Relaxed surfaces of TlInLi2Ca4O8 (Cmmm)

Miller indices refer to the conventional cell with roughly a = 6.5 Å, b = 9.4 Å, c = 6.5 Å. A slab's termination, or an adsorbate's site, needn't be the most stable one. Unless it was free, the lattice is the bulk crystal's, which may come from another functional.

A (101) slab (20 Ca, 5 In, 10 Li, 40 O and 5 Tl atoms), relaxed in r2SCAN+rVV10 with the first 16 atoms held:
80
Lattice="9.2738 0 0 0 9.4086 0 0 0 24.4265" pbc="T T F"
O 4.633 0 12.147
Li 2.319 0 12.213
Li 6.956 0 12.213
Ca 0.011 2.352 12.223
Ca 4.628 2.352 12.203
O 2.319 2.531 12.213
O 6.956 2.48 12.213
O 0.067 4.704 12.218
In 2.319 4.704 12.213
O 4.571 4.704 12.209
Tl 6.956 4.704 12.213
O 2.319 6.878 12.213
O 6.956 6.928 12.213
Ca 0.011 7.056 12.223
Ca 4.628 7.056 12.203
O 0.005 0 12.28
Ca 4.673 2.309 7.511
Ca 9.242 2.317 7.501
O 2.318 2.577 7.532
O 2.318 6.832 7.532
Ca 4.673 7.1 7.511
Ca 9.242 7.091 7.501
O 6.955 2.595 7.564
O 6.955 6.814 7.564
O 4.527 0 7.728
O 9.084 0 7.674
Tl 2.329 4.704 7.688
O 4.731 4.704 7.701
O 9.167 4.704 7.707
In 6.956 4.704 7.779
Li 2.571 0 7.903
Li 7.084 0 7.891
Tl 0.016 0 9.906
O 2.382 0 9.892
In 4.65 0 9.899
O 6.872 0 9.912
O 4.637 2.192 9.856
O 0.007 2.268 9.861
Ca 2.331 2.37 9.905
Ca 6.951 2.351 9.899
Li 0.106 4.704 9.902
Li 4.703 4.704 9.882
O 6.857 4.704 9.925
Ca 2.331 7.038 9.905
O 0.007 7.141 9.861
Ca 6.951 7.057 9.899
O 4.637 7.217 9.856
O 2.277 4.704 9.999
O 2.361 4.704 14.428
O 2.256 0 14.534
Tl 4.623 0 14.52
O 7.04 0 14.515
In 9.262 0 14.528
Ca 2.308 2.37 14.522
Ca 6.961 2.351 14.527
Li 4.533 4.704 14.525
O 7.055 4.704 14.501
Li 9.21 4.704 14.545
Ca 2.308 7.038 14.522
Ca 6.961 7.057 14.527
O 0.002 2.192 14.57
O 4.631 2.268 14.565
O 4.631 7.141 14.565
O 0.002 7.217 14.57
Li 2.067 0 16.524
Li 6.828 0 16.536
In 6.956 4.704 16.647
O 0.112 0 16.698
Tl 2.309 4.704 16.738
O 4.745 4.704 16.719
O 9.181 4.704 16.726
O 4.828 0 16.753
Ca 4.67 2.317 16.925
Ca 9.24 2.309 16.916
O 2.32 2.577 16.895
O 6.957 2.595 16.862
O 2.32 6.832 16.895
O 6.957 6.814 16.862
Ca 4.67 7.091 16.925
Ca 9.24 7.1 16.916

A (101) slab (32 Ca, 8 In, 16 Li, 64 O and 8 Tl atoms), relaxed in r2SCAN+rVV10 with the first 34 atoms held:
128
Lattice="9.2738 0 0 0 9.4086 0 0 0 31.3818" pbc="T T F"
O 0.005 0 12.28
In 0.002 0 14.532
O 2.254 0 14.527
Tl 4.638 0 14.532
O 7.023 0 14.536
O 0.002 2.174 14.532
O 4.638 2.224 14.532
Ca 2.31 2.352 14.522
Ca 6.967 2.352 14.542
Li 0.002 4.704 14.532
O 2.315 4.704 14.465
Li 4.638 4.704 14.532
Ca 2.31 7.056 14.522
Ca 6.967 7.056 14.542
O 0.002 7.235 14.532
O 4.638 7.185 14.532
O 6.961 4.704 14.598
O 9.271 0 16.784
Ca 9.266 2.352 16.84
O 9.21 4.704 16.846
Ca 9.266 7.056 16.84
Li 2.321 0 16.85
O 4.644 0 16.916
Li 6.958 0 16.85
Ca 4.649 2.352 16.86
O 2.321 2.48 16.85
O 6.958 2.531 16.85
Tl 2.321 4.704 16.85
O 4.705 4.704 16.855
In 6.958 4.704 16.85
O 2.321 6.928 16.85
O 6.958 6.878 16.85
Ca 4.649 7.056 16.86
O 6.954 4.704 19.102
Ca 4.682 2.315 7.518
Ca 9.241 2.309 7.505
O 2.324 2.578 7.528
O 2.324 6.83 7.528
Ca 4.682 7.094 7.518
Ca 9.241 7.1 7.505
O 6.958 2.606 7.576
O 6.958 6.803 7.576
O 4.58 0 7.736
O 9.034 0 7.681
Tl 2.333 4.704 7.695
O 4.734 4.704 7.724
O 9.175 4.704 7.729
In 6.964 4.704 7.804
Li 2.626 0 7.884
Li 7.036 0 7.906
O 2.379 0 9.821
Li 0.12 4.704 9.844
Tl 0.028 0 9.903
In 4.648 0 9.921
O 4.641 2.2 9.856
O 0.01 2.278 9.857
Ca 6.956 2.348 9.912
Ca 2.334 2.366 9.905
Li 4.717 4.704 9.855
Ca 2.334 7.043 9.905
O 0.01 7.13 9.857
Ca 6.956 7.06 9.912
O 4.641 7.209 9.856
O 6.871 0 9.955
O 2.268 4.704 10.018
O 6.851 4.704 9.961
O 4.5 0 12.144
Li 7.076 0 12.218
Ca 0.017 2.366 12.212
Ca 4.631 2.358 12.195
O 6.96 2.449 12.224
O 2.322 2.526 12.211
In 2.324 4.704 12.243
O 2.322 6.882 12.211
Ca 0.017 7.043 12.212
O 6.96 6.959 12.224
Ca 4.631 7.05 12.195
Li 2.381 0 12.293
O 0.061 4.704 12.311
O 4.572 4.704 12.293
Tl 6.96 4.704 12.264
O 2.387 0 19.089
In 4.636 0 19.139
O 6.898 0 19.071
Tl 9.273 0 19.118
Li 4.579 4.704 19.089
O 4.637 2.178 19.171
Ca 2.328 2.346 19.187
Ca 6.942 2.339 19.17
O 9.273 2.255 19.158
O 2.459 4.704 19.238
Li 9.157 4.704 19.164
Ca 2.328 7.062 19.187
Ca 6.942 7.07 19.17
O 4.637 7.231 19.171
O 9.273 7.153 19.158
O 0.108 0 21.421
O 4.691 0 21.364
O 0.088 4.704 21.427
Li 2.242 0 21.527
Li 6.84 0 21.538
Ca 4.625 2.339 21.477
Ca 0.003 2.356 21.47
O 6.949 2.426 21.524
O 2.318 2.504 21.526
In 2.311 4.704 21.461
Tl 6.931 4.704 21.479
O 2.318 6.904 21.526
O 6.949 6.982 21.524
Ca 0.003 7.052 21.47
Ca 4.625 7.07 21.477
O 4.581 4.704 21.56
Li 4.333 4.704 23.498
Li 9.196 4.704 23.475
In 9.269 0 23.578
O 2.379 4.704 23.645
O 2.225 0 23.657
Tl 4.626 0 23.687
O 7.057 0 23.653
O 7.199 4.704 23.701
O 0.001 2.098 23.806
O 0.001 7.31 23.806
O 4.635 2.126 23.854
Ca 2.277 2.389 23.863
Ca 6.992 2.396 23.877
Ca 2.277 7.019 23.863
Ca 6.992 7.013 23.877
O 4.635 7.282 23.854
